Relaxed crystal structures

RhBO3 (R-3c), relaxed in PBE:
{"group": "R-3c", "cell": {"a": 4.681, "c": 14.606}, "sites": [["Rh", "6b", 0, 0, 0], ["B", "6a", 0, 0, 0.25], ["O", "18e", 0.295, 0, 0.25]]}

TlBO3 (R-3c), relaxed in PBE:
{"group": "R-3c", "cell": {"a": 5.031, "c": 16.449}, "sites": [["Tl", "6b", 0, 0, 0], ["B", "6a", 0, 0, 0.25], ["O", "18e", 0.2754, 0, 0.25]]}

Cs3BO3 (P63/m), relaxed in PBE:
{"group": "P6_3/m", "cell": {"a": 10.698, "c": 4.358}, "sites": [["Cs", "6h", 0.4276, 0.1121, 0.25], ["B", "2c", "1/3", "2/3", 0.25], ["O", "6h", 0.1961, 0.5426, 0.25]]}

Rb3BO3 (P63/m), relaxed in PBE:
{"group": "P6_3/m", "cell": {"a": 10.288, "c": 4.227}, "sites": [["Rb", "6h", 0.4387, 0.112, 0.25], ["B", "2c", "1/3", "2/3", 0.25], ["O", "6h", 0.1951, 0.532, 0.25]]}

K3BO3 (P63/m), relaxed in PBE:
{"group": "P6_3/m", "cell": {"a": 9.86, "c": 4.036}, "sites": [["K", "6h", 0.4423, 0.1113, 0.25], ["B", "2c", "1/3", "2/3", 0.25], ["O", "6h", 0.1923, 0.5233, 0.25]]}

Rb3BO3 (Cmcm), no spin, relaxed in PBE:
{"group": "Cmcm", "cell": {"a": 4.244, "b": 12.972, "c": 11.892}, "sites": [["Rb", "4c", 0, 0.5773, 0.25], ["Rb", "8f", 0, 0.8435, 0.0819], ["B", "4c", 0, 0.2543, 0.25], ["O", "4c", 0, 0.3627, 0.25], ["O", "8f", 0, 0.2007, 0.1475]]}

Cs3BO3 (Cmcm), no spin, relaxed in PBE:
{"group": "Cmcm", "cell": {"a": 4.381, "b": 13.715, "c": 12.38}, "sites": [["Cs", "4c", 0, 0.5851, 0.25], ["Cs", "8f", 0, 0.8525, 0.0776], ["B", "4c", 0, 0.2646, 0.25], ["O", "4c", 0, 0.3669, 0.25], ["O", "8f", 0, 0.2135, 0.1516]]}

Cs3BO3 (Cmcm), relaxed in PBE:
{"group": "Cmcm", "cell": {"a": 4.381, "b": 13.717, "c": 12.38}, "sites": [["Cs", "4c", 0, 0.5849, 0.25], ["Cs", "8f", 0, 0.8524, 0.0776], ["B", "4c", 0, 0.2644, 0.25], ["O", "4c", 0, 0.3666, 0.25], ["O", "8f", 0, 0.2133, 0.1516]]}
